Relaxed point defects in TiSnO4 (P-421m)

Each is one defect in a periodic cell, named by the atoms that it adds and removes. Nearby atoms may have rearranged, and its site needn't be the most stable one. Unless it was free, the lattice is the bulk crystal's, which may come from another functional.

One O vacancy (O63Sn16Ti16, charge +2), loosely relaxed in r2SCAN+rVV10:
95
Lattice="0 9.3163 -6.184 9.3163 0 -6.184 -9.3163 0 -6.184" pbc="T T T"
O -0.91 7.864 -16.292
Sn 2.328 9.315 -16.255
Sn -2.37 9.274 -16.226
Sn 0.001 6.966 -14.666
O -1.442 5.538 -14.622
O -3.217 8.427 -14.595
O 1.429 8.416 -14.631
Ti 2.48 4.804 -13.291
Ti 6.936 9.264 -13.155
Ti -2.338 4.671 -13.087
O 0.948 5.981 -13.052
O -3.707 6.067 -13.051
O -5.576 7.936 -13.051
O -0.914 7.913 -13.07
O 3.713 7.873 -13.075
Ti -6.971 9.3 -13.088
O -0.842 3.303 -13.005
O -3.24 3.699 -11.67
O 3.176 5.503 -11.67
O -6.047 5.597 -11.681
O -1.407 5.605 -11.669
O -7.944 8.404 -11.671
O -3.232 8.412 -11.669
O 1.396 8.366 -11.674
O 6.035 8.362 -11.667
O -1.454 0.873 -11.649
Ti -0.19 2.136 -11.638
Ti -4.634 7.007 -11.635
Ti -0.021 6.988 -11.642
Ti 4.674 7.003 -11.646
O 0.939 1.509 -10.155
O -0.818 3.266 -10.156
O -3.779 1.419 -10.107
O -5.556 3.222 -10.118
O 3.706 3.21 -10.118
Sn -7.008 4.637 -10.135
Sn 6.979 4.645 -10.067
Sn -2.328 4.655 -10.07
O 0.882 6.032 -10.119
O -8.423 6.088 -10.118
O -3.752 6.109 -10.116
O 5.51 6.065 -10.108
O 3.737 7.836 -10.107
O -5.535 7.892 -10.116
O -0.869 7.883 -10.113
Sn 2.318 9.306 -10.067
Sn 2.44 4.766 -9.96
O -1.425 0.901 -8.464
Sn -4.679 2.329 -8.481
Sn 0.022 2.349 -8.494
Sn 4.647 2.323 -8.477
O -7.846 3.799 -8.45
O -6.054 5.591 -8.536
Sn -4.613 7.031 -8.502
Sn -0.004 6.973 -8.477
Sn 4.685 7.011 -8.464
O -3.194 8.449 -8.479
O -6.106 0.885 -8.438
O 3.228 0.871 -8.435
O 6.102 3.747 -8.425
O -3.23 3.757 -8.447
O 1.464 3.793 -8.448
O -1.457 5.554 -8.436
O 3.266 5.592 -8.354
O 1.42 8.429 -8.425
Ti -2.307 0.019 -6.914
Ti 2.311 0.004 -6.907
O -3.731 1.415 -6.886
O 0.935 1.403 -6.894
O 5.59 1.368 -6.879
O -5.666 3.276 -6.868
O -0.925 3.262 -6.894
O 3.727 3.251 -6.874
Ti -2.326 4.637 -6.908
Ti 2.329 4.657 -6.883
O -3.771 6.04 -6.892
O 0.924 6.054 -6.874
O -0.959 7.918 -6.879
O -8.339 1.486 -6.82
O -6.038 0.92 -5.485
O -1.38 0.948 -5.504
O 3.262 0.909 -5.487
Ti -4.655 2.301 -5.456
Ti 0.002 2.33 -5.456
Ti 4.656 2.311 -5.454
O -3.278 3.723 -5.491
O 1.388 3.715 -5.514
O -1.418 5.589 -5.488
Ti -0.019 6.984 -5.455
Sn -2.28 0.045 -3.906
O 0.894 1.447 -3.92
O -3.76 1.457 -3.93
O -0.88 3.222 -3.92
Sn 0.03 2.355 -2.277
O -1.418 0.909 -2.234

One Ti vacancy (O64Sn16Ti15, charge -4), loosely relaxed in r2SCAN+rVV10:
95
Lattice="0 9.3163 -6.184 9.3163 0 -6.184 -9.3163 0 -6.184" pbc="T T T"
O -0.872 7.889 -16.293
O -1.495 5.635 -14.655
Sn -0.002 6.989 -14.667
O -3.217 8.429 -14.634
O 1.474 8.37 -14.582
O -1.03 3.361 -13.273
Ti -2.261 4.591 -13.093
O -3.745 6.075 -13.067
O 0.901 6.058 -13.072
O -5.571 7.901 -13.067
O -0.924 7.936 -13.063
O 3.727 7.921 -13.057
Ti 2.245 4.575 -13.037
O -1.455 0.873 -11.684
O -3.298 3.744 -11.665
O 1.457 3.786 -11.684
O -6.062 5.584 -11.669
O -1.415 5.627 -11.663
O 3.279 5.609 -11.651
Ti -4.658 6.988 -11.689
Ti 4.659 6.988 -11.652
O -7.901 8.348 -11.664
O -3.255 8.392 -11.669
O 1.398 8.378 -11.662
Ti -0.016 6.956 -11.643
O 6.037 8.367 -11.649
Sn -2.318 0.011 -10.083
Sn 2.329 0 -10.056
O -3.757 1.458 -10.109
O -5.56 3.213 -10.11
O 3.756 3.201 -10.109
Sn 2.32 4.65 -10.082
Sn -6.966 4.679 -10.055
Sn -2.33 4.659 -10.056
Sn 6.986 4.66 -10.066
O -8.433 6.086 -10.11
O -3.762 6.091 -10.116
O 0.872 6.086 -10.109
O 5.549 6.096 -10.113
O -5.555 7.884 -10.116
O -0.884 7.889 -10.109
O 3.767 7.878 -10.113
Sn -2.35 9.296 -10.056
O 0.961 1.367 -10
O -0.963 3.286 -10.002
Sn 0 2.329 -8.594
O -6.012 0.836 -8.471
Sn -4.658 2.328 -8.482
Sn 4.656 2.332 -8.482
O -7.871 3.774 -8.457
O 6.011 3.823 -8.47
O -6.081 5.566 -8.45
Sn -4.658 6.987 -8.487
Sn 0.002 6.985 -8.483
Sn 4.658 6.987 -8.488
O 1.493 8.341 -8.47
O -1.453 0.877 -8.42
O 3.276 0.855 -8.399
O -3.277 3.804 -8.398
O 1.451 3.783 -8.422
O 3.218 5.547 -8.45
O -1.474 5.604 -8.399
O -3.235 8.41 -8.449
O -8.286 1.298 -7.089
Ti -2.316 0.014 -6.914
Ti 2.328 0.001 -6.906
Ti -7.056 0.068 -6.91
Ti 7.072 0.085 -6.852
O -3.71 1.405 -6.879
O 0.929 1.402 -6.882
O 5.588 1.429 -6.887
O -5.589 3.23 -6.886
O -0.928 3.257 -6.883
O 3.71 3.254 -6.879
Ti 2.315 4.645 -6.914
Ti -2.329 4.657 -6.907
O 0.925 6.04 -6.878
O -3.725 6.056 -6.873
O -0.901 7.917 -6.888
O -6.02 0.914 -5.48
O -1.402 0.927 -5.472
O 3.268 0.931 -5.478
Ti -4.69 2.314 -5.459
Ti 0 2.329 -5.481
Ti 4.689 2.345 -5.459
O -3.268 3.727 -5.478
O 1.402 3.732 -5.472
O -1.398 5.597 -5.478
Ti 0.015 7.019 -5.459
Sn 2.33 -0.001 -3.882
O -3.757 1.446 -3.925
O 0.89 1.438 -3.928
O -0.891 3.22 -3.928
O -1.445 0.885 -2.273
Sn 0.001 2.33 -2.258

One Ti vacancy (O64Sn16Ti15, charge -3, atomic moments summing to 0.8 μB), loosely relaxed in r2SCAN+rVV10:
95
Lattice="0 9.3163 -6.184 9.3163 0 -6.184 -9.3163 0 -6.184" pbc="T T T"
O -0.878 7.884 -16.294
Sn -2.333 9.314 -16.269
Sn 2.343 9.303 -16.245
O -1.491 5.628 -14.651
Sn -0.005 6.985 -14.666
O -3.217 8.429 -14.63
O 1.463 8.385 -14.593
O -1.026 3.357 -13.262
Ti -2.259 4.588 -13.097
O -3.741 6.071 -13.065
O 0.905 6.057 -13.07
O -5.575 7.905 -13.066
O -0.926 7.934 -13.064
O 3.722 7.924 -13.061
Ti 2.245 4.574 -13.043
O -1.455 0.875 -11.676
O -3.289 3.738 -11.658
O 1.454 3.784 -11.675
O -6.062 5.584 -11.671
O -1.407 5.618 -11.658
O 3.282 5.611 -11.66
Ti -4.659 6.989 -11.694
Ti 4.659 6.988 -11.65
O -7.908 8.357 -11.658
O -3.255 8.392 -11.671
O 1.397 8.381 -11.665
O 6.035 8.364 -11.659
Ti -0.011 6.963 -11.64
O -3.761 1.453 -10.11
O -5.558 3.214 -10.11
O 3.761 3.206 -10.11
Sn -6.967 4.679 -10.056
Sn -2.343 4.673 -10.06
Sn 2.334 4.663 -10.084
Sn 6.987 4.659 -10.065
O -8.432 6.088 -10.11
O -3.766 6.095 -10.116
O 0.877 6.091 -10.111
O 5.548 6.097 -10.113
O -5.551 7.88 -10.116
O -0.885 7.887 -10.11
O 3.767 7.877 -10.113
Sn -2.35 9.296 -10.056
O 0.951 1.374 -10.01
O -0.956 3.278 -10.012
Sn 0.001 2.329 -8.556
O -6.018 0.838 -8.467
Sn -4.661 2.325 -8.482
Sn 4.66 2.334 -8.482
O -7.872 3.774 -8.455
O 6.018 3.82 -8.467
Sn -4.658 6.987 -8.485
Sn 0.004 6.989 -8.482
Sn 4.659 6.988 -8.484
O 1.49 8.347 -8.467
O -1.448 0.882 -8.434
O 3.262 0.866 -8.41
O -3.261 3.792 -8.41
O 1.447 3.779 -8.435
O 3.218 5.547 -8.446
O -6.081 5.564 -8.448
O -1.462 5.59 -8.41
O -3.235 8.411 -8.448
O -8.29 1.304 -7.079
Ti -2.317 0.013 -6.912
Ti 2.328 0.002 -6.902
Ti -7.059 0.071 -6.913
Ti 7.072 0.085 -6.859
O -3.711 1.405 -6.88
O 0.929 1.401 -6.883
O 5.589 1.426 -6.886
O -5.59 3.234 -6.885
O -0.928 3.257 -6.883
O 3.711 3.255 -6.879
Ti 2.316 4.647 -6.911
Ti -2.328 4.657 -6.903
O 0.926 6.041 -6.879
O -3.722 6.051 -6.877
O -0.904 7.918 -6.886
O -6.028 0.922 -5.474
O -1.402 0.927 -5.476
O 3.265 0.932 -5.48
Ti -4.683 2.318 -5.456
Ti 0 2.329 -5.468
Ti 4.682 2.341 -5.456
O -3.265 3.726 -5.481
O 1.402 3.731 -5.475
O -1.397 5.594 -5.481
Ti 0.011 7.013 -5.457
Sn 2.33 -0.001 -3.881
O -3.759 1.445 -3.926
O 0.891 1.438 -3.927
O -0.891 3.22 -3.928
O -1.444 0.885 -2.271
Sn 0 2.329 -2.257

One Sn vacancy (O64Sn15Ti16, charge -4), loosely relaxed in r2SCAN+rVV10:
95
Lattice="0 9.3163 -6.184 9.3163 0 -6.184 -9.3163 0 -6.184" pbc="T T T"
O -0.87 7.896 -16.297
Sn -0.006 6.993 -14.669
O -1.447 5.571 -14.633
O -3.239 8.405 -14.648
O 1.455 8.395 -14.622
O -0.945 3.272 -13.11
Ti -2.287 4.604 -13.087
Ti 2.31 4.634 -13.09
O 0.923 6.046 -13.079
O -3.724 6.053 -13.067
O -5.589 7.917 -13.067
O -0.904 7.924 -13.062
O 3.736 7.909 -13.053
O -1.406 0.92 -11.687
O -3.29 3.738 -11.689
O 1.406 3.735 -11.686
O -6.042 5.601 -11.661
O -1.409 5.616 -11.687
O 3.25 5.574 -11.663
Ti -4.659 6.984 -11.686
Ti 4.659 6.989 -11.664
O -7.904 8.352 -11.689
O -3.273 8.371 -11.663
O 6.069 8.396 -11.662
Ti 0.001 6.991 -11.645
O 1.423 8.329 -11.649
Ti 0.002 2.326 -11.399
O 0.942 1.387 -10.22
O -0.941 3.268 -10.221
Sn -2.31 0.015 -10.053
Sn 2.329 -0.001 -10.07
O -3.745 1.458 -10.113
O -5.546 3.21 -10.108
O 3.746 3.196 -10.112
Sn 2.315 4.641 -10.054
Sn -6.954 4.687 -10.094
Sn -2.332 4.658 -10.068
Sn 6.989 4.656 -10.07
O -8.431 6.096 -10.109
O -3.759 6.089 -10.092
O 0.872 6.074 -10.113
O 5.553 6.091 -10.118
O -5.557 7.883 -10.092
O -0.883 7.874 -10.109
O 3.764 7.879 -10.117
Sn -2.359 9.281 -10.094
Sn 2.326 9.315 -10.072
Sn -4.649 2.322 -8.483
Sn 4.649 2.33 -8.484
O -7.861 3.783 -8.459
O 3.24 5.565 -8.463
Sn -4.656 6.985 -8.475
Sn 0.005 6.977 -8.486
Sn 4.66 6.984 -8.485
O -6.069 0.877 -8.45
O -1.472 0.854 -8.415
O 3.25 0.869 -8.438
O -3.249 3.784 -8.437
O 1.473 3.801 -8.416
O 6.072 3.774 -8.448
O -6.09 5.551 -8.44
O -1.455 5.575 -8.437
O -3.224 8.42 -8.44
O 1.449 8.398 -8.449
Ti -2.223 0.103 -6.993
Ti 2.224 4.55 -6.992
Ti -7.033 0.045 -6.902
Ti 7.013 0.021 -6.908
Ti 2.263 0.054 -6.929
O -8.368 1.382 -6.929
O -3.718 1.424 -6.877
O 5.6 1.406 -6.894
O -5.598 3.248 -6.894
O 3.72 3.231 -6.878
Ti -2.269 4.597 -6.93
O 0.905 6.047 -6.878
O -3.732 6.062 -6.868
O -0.92 7.925 -6.895
O 1.001 1.329 -6.727
O -1 3.326 -6.725
Ti 0 2.326 -5.563
O -6.022 0.916 -5.505
O -1.402 0.924 -5.457
O 3.316 0.903 -5.463
Ti -4.643 2.334 -5.46
Ti 4.639 2.314 -5.461
O 1.403 3.73 -5.456
O -3.313 3.751 -5.463
O -1.422 5.641 -5.464
Ti -0.004 6.973 -5.46
O -3.768 1.442 -3.925
O 0.897 1.431 -3.91
O -0.896 3.223 -3.91
O -1.453 0.873 -2.276
Sn 0.003 2.327 -2.299

One interstitial O atom (O65Sn16Ti16, charge -2), loosely relaxed in r2SCAN+rVV10:
97
Lattice="0 9.3163 -6.184 9.3163 0 -6.184 -9.3163 0 -6.184" pbc="T T T"
O -0.906 7.859 -16.289
Sn -2.341 9.302 -16.245
O -1.458 5.509 -14.658
Sn 0.007 6.954 -14.676
O 1.449 8.417 -14.664
O -3.234 8.413 -14.621
O -0.943 3.254 -13.07
Ti 2.399 4.582 -13.093
Ti -2.305 4.678 -13.109
O 0.911 6.058 -13.052
O -5.613 7.89 -13.065
O -0.946 7.892 -13.089
O 3.711 7.904 -13.074
Ti 2.301 9.25 -13.111
Ti -7.049 9.265 -13.089
Ti -2.306 9.29 -13.078
Ti 6.989 9.314 -13.086
O -3.71 6.093 -13.042
O -1.417 0.921 -11.657
O -3.272 3.702 -11.673
O 1.382 3.712 -11.665
O -6.057 5.546 -11.688
O 3.252 5.59 -11.665
O -3.278 8.387 -11.658
O 6.041 8.381 -11.662
Ti 0.015 2.308 -11.642
O -1.411 5.579 -11.644
Ti -4.676 6.966 -11.64
Ti -0.018 6.986 -11.627
Ti 4.678 6.951 -11.63
O -7.917 8.381 -11.624
O 1.367 8.373 -11.63
Sn 2.496 0.075 -10.073
O -3.778 1.425 -10.09
O 0.926 1.421 -10.119
O -5.553 3.198 -10.099
O -0.894 3.187 -10.106
O 3.756 3.239 -10.1
Sn 6.892 4.468 -10.078
Sn -6.986 4.637 -10.069
Sn -2.348 4.616 -10.075
Sn 2.314 4.657 -10.072
O 5.55 6.049 -10.114
O -8.423 6.063 -10.121
O -3.775 6.07 -10.114
O 0.866 6.088 -10.107
O -5.67 7.699 -10.115
O -0.97 7.919 -10.124
O 3.772 7.855 -10.108
Sn 2.341 9.31 -10.071
Sn 0.011 2.295 -8.482
Sn 4.675 2.262 -8.532
O -1.455 5.545 -8.469
Sn -4.661 6.968 -8.489
Sn -0.063 7.016 -8.508
Sn 4.665 6.963 -8.48
O 1.404 8.412 -8.478
O -6.109 0.872 -8.447
O -1.443 0.878 -8.439
Sn -4.666 2.302 -8.435
O -7.868 3.745 -8.432
O -3.232 3.749 -8.443
O 1.424 3.755 -8.443
O -6.09 5.516 -8.432
O 3.208 5.547 -8.44
O -3.234 8.427 -8.44
O 3.025 1.033 -8.259
O 5.957 3.884 -8.319
O -8.472 1.361 -6.901
O 0.861 1.354 -6.853
O 5.583 1.378 -6.908
O 3.725 3.248 -6.875
O -5.595 3.257 -6.868
O -0.928 3.256 -6.886
Ti 2.337 4.631 -6.921
Ti -2.308 4.662 -6.899
O -3.712 6.106 -6.899
O 0.908 6.059 -6.897
O -0.949 7.903 -6.864
O -3.72 1.371 -6.843
O -6.209 1.045 -5.701
O -3.375 3.824 -5.63
O -1.386 0.898 -5.501
O 3.254 0.912 -5.483
Ti 0.022 2.31 -5.462
Ti 4.632 2.326 -5.467
O 1.416 3.706 -5.503
O -1.415 5.56 -5.454
Ti -0.001 6.952 -5.451
Ti -4.586 2.182 -5.315
Sn -2.464 0.128 -3.879
O -4.75 0.742 -3.912
O 0.894 1.433 -3.931
O -3.095 2.191 -3.922
O -0.766 3.304 -3.929
Sn -0.006 2.323 -2.306
O -1.424 0.859 -2.236

One interstitial O atom (O65Sn16Ti16, charge -1, atomic moments summing to 0.9 μB), loosely relaxed in r2SCAN+rVV10:
97
Lattice="0 9.3163 -6.184 9.3163 0 -6.184 -9.3163 0 -6.184" pbc="T T T"
O -0.904 7.86 -16.289
Sn -2.343 9.301 -16.25
Sn 0.017 6.957 -14.67
O -1.443 5.537 -14.63
O -3.239 8.415 -14.623
O 1.435 8.423 -14.641
O -0.964 3.255 -13.071
Ti 2.399 4.572 -13.09
Ti -2.332 4.664 -13.092
O 0.927 6.045 -13.051
O -3.743 6.075 -13.057
O -5.617 7.913 -13.054
O -0.923 7.898 -13.089
O 3.703 7.916 -13.072
Ti -7.039 9.292 -13.097
Ti -2.295 9.261 -13.091
Ti 2.305 9.287 -13.099
Ti 6.99 9.31 -13.094
O -1.421 0.923 -11.661
O -3.279 3.718 -11.665
O 1.385 3.704 -11.665
O -6.066 5.558 -11.677
O -1.42 5.592 -11.651
O 3.259 5.572 -11.66
O -3.224 8.316 -11.696
O -7.942 8.381 -11.653
O 1.373 8.386 -11.655
O 6.035 8.383 -11.667
Ti -0.002 2.311 -11.644
Ti -4.668 6.958 -11.648
Ti 0.009 6.952 -11.641
Ti 4.659 6.968 -11.643
Sn 2.369 0.036 -10.076
O -3.781 1.426 -10.096
O 0.869 1.423 -10.112
O -5.557 3.198 -10.097
O -0.909 3.21 -10.112
O 3.76 3.193 -10.096
Sn -6.994 4.636 -10.068
Sn -2.35 4.643 -10.065
Sn 2.326 4.637 -10.07
Sn 6.942 4.621 -10.063
O -8.425 6.072 -10.118
O -3.795 6.078 -10.109
O 0.881 6.079 -10.111
O 5.541 6.104 -10.111
O -5.639 7.794 -10.115
O -0.926 7.883 -10.117
O 3.747 7.869 -10.111
Sn -0.019 2.322 -8.482
Sn 4.663 2.318 -8.486
O -1.456 5.547 -8.452
Sn -4.681 6.982 -8.486
Sn -0.036 6.992 -8.494
Sn 4.634 6.986 -8.478
O 1.407 8.415 -8.465
O -6.113 0.878 -8.441
O -1.45 0.881 -8.442
O 3.114 0.966 -8.371
Sn -4.663 2.302 -8.443
O -7.882 3.746 -8.434
O -3.234 3.754 -8.434
O 1.423 3.753 -8.443
O 5.989 3.895 -8.367
O -6.099 5.523 -8.435
O 3.209 5.538 -8.443
O -3.221 8.403 -8.433
O -8.456 1.379 -6.9
O 0.888 1.385 -6.872
O 5.587 1.392 -6.908
O -5.587 3.238 -6.862
O 3.714 3.25 -6.866
O -0.95 3.256 -6.879
Ti 2.316 4.645 -6.912
Ti -2.34 4.654 -6.899
O -3.737 6.086 -6.893
O 0.915 6.052 -6.892
O -0.946 7.902 -6.869
O -3.725 1.367 -6.843
O -6.215 1.013 -5.59
O -1.385 0.89 -5.497
O 3.249 0.922 -5.489
Ti -0.003 2.306 -5.464
Ti 4.635 2.326 -5.453
O 1.391 3.713 -5.493
O -3.333 3.812 -5.548
O -1.415 5.583 -5.47
Ti -0.013 6.972 -5.456
Ti -4.563 2.191 -5.341
O -4.512 0.706 -4.043
Sn -2.39 0.022 -3.891
Sn 2.321 0 -3.887
O 0.882 1.444 -3.931
O -3.13 2.08 -3.868
O -0.863 3.263 -3.928
Sn -0.026 2.328 -2.304
O -1.412 0.833 -2.242

One interstitial Ti atom (O64Sn16Ti17, charge +4), loosely relaxed in r2SCAN+rVV10:
97
Lattice="0 9.3163 -6.184 9.3163 0 -6.184 -9.3163 0 -6.184" pbc="T T T"
O -0.756 8.036 -16.462
Sn -2.451 9.286 -16.216
O -1.48 5.643 -14.664
Sn -0.018 7.074 -14.672
O 1.465 8.45 -14.651
O -3.192 8.34 -14.607
O -0.905 3.303 -13.155
Ti 2.356 4.702 -13.162
Ti -6.705 9.306 -13.175
Ti -2.353 4.745 -13.125
O 0.923 6.054 -13.106
O -5.524 7.914 -13.104
O -0.921 7.939 -13.052
O 3.762 7.935 -13.088
Ti -2.343 9.3 -13.074
O -3.742 6.034 -13.045
Ti 0 -0.001 -11.826
O -3.205 3.7 -11.674
O 1.411 3.758 -11.662
O -1.351 5.547 -11.684
O -6.111 5.614 -11.675
O 3.223 5.618 -11.685
Ti 0.047 6.984 -11.661
O -3.268 8.37 -11.676
O 1.432 8.355 -11.689
O 6.06 8.382 -11.677
O -1.532 1.04 -11.639
Ti -0.083 2.747 -11.624
Ti -4.67 6.943 -11.596
Ti 4.61 6.954 -11.644
O -7.784 8.275 -11.639
O 0.757 1.278 -10.277
O -3.819 1.436 -10.089
O -5.52 3.242 -10.117
O 3.777 3.259 -10.149
Sn -6.996 4.593 -10.077
Sn 6.972 4.622 -10.061
Sn -2.319 4.721 -10.077
Sn 2.345 4.693 -10.061
O -3.796 6.072 -10.118
O 0.889 6.101 -10.111
O 5.539 6.056 -10.149
O -5.498 7.877 -10.089
O -0.883 7.9 -10.132
O 3.793 7.887 -10.105
Sn 2.325 9.303 -10.093
Sn 2.451 0.029 -10.031
O -0.863 3.29 -10.036
O -8.452 6.025 -10.038
O -1.465 0.864 -8.467
O -6.11 0.952 -8.468
Sn 0.02 2.239 -8.488
Sn -4.652 2.374 -8.466
Sn 4.632 2.391 -8.509
O 1.481 3.671 -8.48
O -3.206 3.784 -8.473
O -6.11 5.531 -8.473
Sn -4.663 6.94 -8.465
Sn 4.685 6.924 -8.508
Sn 0.007 7.042 -8.509
O -3.207 8.363 -8.469
O 3.193 0.975 -8.423
O -7.843 3.678 -8.424
O 6.096 3.777 -8.424
O 3.221 5.538 -8.424
O -1.474 5.637 -8.424
O 1.47 8.452 -8.412
Ti 6.704 0.008 -6.991
Ti -2.356 4.612 -6.978
O 0.905 6.011 -6.972
Ti 2.344 0.014 -6.89
O -3.761 1.38 -6.904
O 0.922 1.375 -6.868
O 5.526 1.401 -6.92
O -5.579 3.294 -6.87
O -0.922 3.261 -6.922
O 3.744 3.281 -6.86
Ti 2.354 4.57 -6.941
O -3.736 6.021 -6.87
O -8.518 1.273 -6.766
O -0.797 8.041 -6.767
O -6.059 0.933 -5.493
O 3.269 0.945 -5.492
O -1.431 0.959 -5.506
Ti -0.046 2.33 -5.477
Ti -4.61 2.361 -5.46
O -3.223 3.697 -5.501
O 1.351 3.767 -5.499
O -1.411 5.557 -5.478
Ti 4.671 2.372 -5.411
Ti 0.084 6.568 -5.441
Sn -2.323 0.012 -3.909
O -3.793 1.428 -3.921
O 0.883 1.414 -3.948
O -0.89 3.213 -3.926
Sn -0.006 2.272 -2.324
O -1.469 0.862 -2.228

One interstitial Sn atom (O64Sn17Ti16, charge +4), loosely relaxed in r2SCAN+rVV10:
97
Lattice="0 9.3163 -6.184 9.3163 0 -6.184 -9.3163 0 -6.184" pbc="T T T"
O -0.886 7.831 -16.287
Sn -2.35 9.234 -16.232
Sn 2.346 9.188 -16.246
Sn 0.007 6.896 -14.7
O -1.456 5.484 -14.596
O 1.504 8.272 -14.593
O -3.21 8.392 -14.591
Ti -2.596 4.613 -13.181
Ti 2.651 4.612 -13.183
O -0.891 7.935 -13.168
Ti 2.393 9.301 -13.165
O -3.771 6.01 -13.099
Ti -6.956 9.178 -13.135
Ti 6.978 9.252 -13.142
O -0.772 3.392 -12.971
O 0.821 5.926 -12.957
O -5.548 7.896 -13.023
O 3.757 7.895 -13.04
Ti 0.029 4.709 -11.83
O -1.467 0.823 -11.651
O -3.223 3.674 -11.671
O 3.261 5.541 -11.666
O -6.032 5.567 -11.672
O -3.175 8.305 -11.659
O 6.098 8.295 -11.679
O -7.962 8.406 -11.676
O 1.434 8.373 -11.652
Sn 0.135 1.932 -11.61
O 1.546 3.585 -11.635
O -1.521 5.671 -11.629
Ti -4.615 6.985 -11.593
Ti 4.733 6.968 -11.629
Ti -0.087 7.425 -11.621
O 0.762 5.895 -10.289
O -0.74 3.346 -10.23
O -3.777 1.355 -10.145
O -5.507 3.195 -10.092
O 3.825 3.176 -10.078
Sn -6.973 4.614 -10.091
Sn 7.009 4.627 -10.092
O -8.419 6.038 -10.135
O -3.804 6.04 -10.081
O 5.535 6.031 -10.086
O -5.486 7.857 -10.111
O 3.797 7.865 -10.145
Sn 2.374 9.304 -10.055
Sn -2.44 4.581 -10.019
Sn 2.47 4.651 -10.015
O -0.844 7.924 -10.016
O 0.922 1.301 -9.925
O 3.242 0.813 -8.456
O -1.484 0.952 -8.463
Sn -4.616 2.217 -8.502
Sn 4.66 2.246 -8.455
O 6.13 3.654 -8.469
O 1.475 3.768 -8.452
O -1.457 5.477 -8.456
O -6.087 5.58 -8.468
Sn 0.03 6.848 -8.485
Sn -4.619 6.989 -8.457
Sn 4.647 7.009 -8.497
O 1.521 8.253 -8.485
O -3.188 8.396 -8.46
O -6.049 0.81 -8.424
Sn -0.003 2.378 -8.448
O -3.174 3.626 -8.411
O -7.829 3.775 -8.408
O 3.204 5.602 -8.412
O -8.351 1.278 -7.075
Ti -2.34 0.056 -6.93
O 0.948 1.344 -6.906
O 5.574 1.323 -6.864
O -5.508 3.21 -6.919
O 3.779 3.248 -6.896
Ti -2.34 4.583 -6.876
Ti 2.357 4.643 -6.883
O -3.757 5.973 -6.895
O 0.932 5.998 -6.855
O -0.904 7.879 -6.928
O -3.737 1.329 -6.842
O -0.907 3.235 -6.84
O -1.324 0.828 -5.481
O -6.124 0.929 -5.478
O 3.24 0.914 -5.496
Ti 0.086 2.272 -5.468
Ti 4.618 2.257 -5.452
O -3.26 3.661 -5.48
O 1.454 3.656 -5.5
O -1.425 5.582 -5.503
Ti -0.046 6.959 -5.475
Ti -4.674 2.23 -5.4
O -0.862 3.202 -3.954
Sn -2.316 0.023 -3.873
O -3.797 1.366 -3.927
O 0.917 1.397 -3.923
Sn 0.027 2.355 -2.336
O -1.477 0.962 -2.226

One interstitial Sn atom (O64Sn17Ti16, charge +2), loosely relaxed in r2SCAN+rVV10:
97
Lattice="0 9.3163 -6.184 9.3163 0 -6.184 -9.3163 0 -6.184" pbc="T T T"
O -0.649 8.085 -16.258
Sn 1.394 8.973 -16.296
O -1.444 5.524 -14.643
Sn -0.098 6.928 -14.57
O -3.203 8.432 -14.638
O 1.307 8.386 -14.356
O -0.93 3.256 -13.083
Ti 2.271 4.74 -13.102
O -3.649 6.077 -13.088
O 3.766 7.876 -13.077
Ti -2.272 4.636 -13.046
O 0.917 6.057 -13.029
O -5.564 7.885 -13.041
O -1.051 7.891 -12.985
O -8.042 8.312 -12.013
O -1.368 0.907 -11.7
Ti 0.044 2.382 -11.672
O -3.271 3.737 -11.696
O 1.419 3.735 -11.652
O -6.052 5.534 -11.701
O -1.342 5.564 -11.69
O 3.285 5.575 -11.676
Ti -4.641 6.788 -11.68
O 1.398 8.399 -11.654
Ti 4.657 7.019 -11.609
Ti 0.014 7.068 -11.612
O 6.079 8.393 -11.621
O -3.509 8.563 -11.48
Sn -2.307 0.034 -10.059
O -3.709 1.48 -10.106
O 0.767 1.527 -10.102
O -5.549 3.245 -10.113
O -0.914 3.216 -10.102
O 3.769 3.224 -10.098
Sn -2.276 4.634 -10.091
Sn 6.982 4.636 -10.052
Sn -6.99 4.695 -10.053
Sn 2.332 4.702 -10.066
O -3.654 6.045 -10.116
O 0.895 6.109 -10.106
O 5.562 6.087 -10.102
O -8.388 6.22 -10.092
O -5.589 7.461 -10.076
O -0.912 7.846 -10.101
O 3.77 7.855 -10.109
Sn 2.343 9.311 -10.096
O -6.058 0.884 -8.507
Sn -4.653 2.336 -8.512
O 1.448 3.755 -8.46
Sn 0.025 7.008 -8.492
Sn 4.669 6.985 -8.483
O 1.446 8.439 -8.493
O -3.389 8.535 -8.545
O -1.438 0.894 -8.388
Sn -0.052 2.388 -8.44
Sn 4.677 2.474 -8.383
O -7.916 3.823 -8.448
O -3.219 3.79 -8.427
O 6.11 3.803 -8.421
O -6.065 5.505 -8.402
O -1.39 5.532 -8.442
O 3.245 5.525 -8.417
Sn -4.535 6.832 -8.434
O 3.39 0.892 -8.33
Ti -6.941 0.002 -6.988
Ti 2.412 0.008 -6.955
O -5.591 3.332 -6.962
Ti -2.278 4.658 -6.983
Ti 6.981 0.026 -6.884
Ti -2.417 0.071 -6.906
O -8.34 1.444 -6.884
O 5.632 1.438 -6.851
O -3.678 1.49 -6.896
O 0.981 1.456 -6.886
Ti 2.305 4.583 -6.937
O 0.895 5.979 -6.915
O -1.05 7.829 -6.927
O -0.929 3.288 -6.833
O 3.688 3.259 -6.817
O -3.638 6.053 -6.815
O -5.928 1.032 -5.732
Ti -4.703 2.614 -5.553
Ti -0.043 6.838 -5.562
O -1.387 0.921 -5.501
O 3.304 0.917 -5.458
O -3.24 3.755 -5.484
Ti 0.061 2.306 -5.437
Ti 4.668 2.304 -5.405
O 1.373 3.765 -5.443
O -1.397 5.576 -5.423
Sn -5.302 0.096 -4.038
Sn -2.201 0.036 -3.865
O 0.899 1.44 -3.927
O -3.789 1.463 -3.875
O -0.927 3.175 -3.923
Sn 0.023 2.341 -2.301
O -1.397 0.873 -2.22
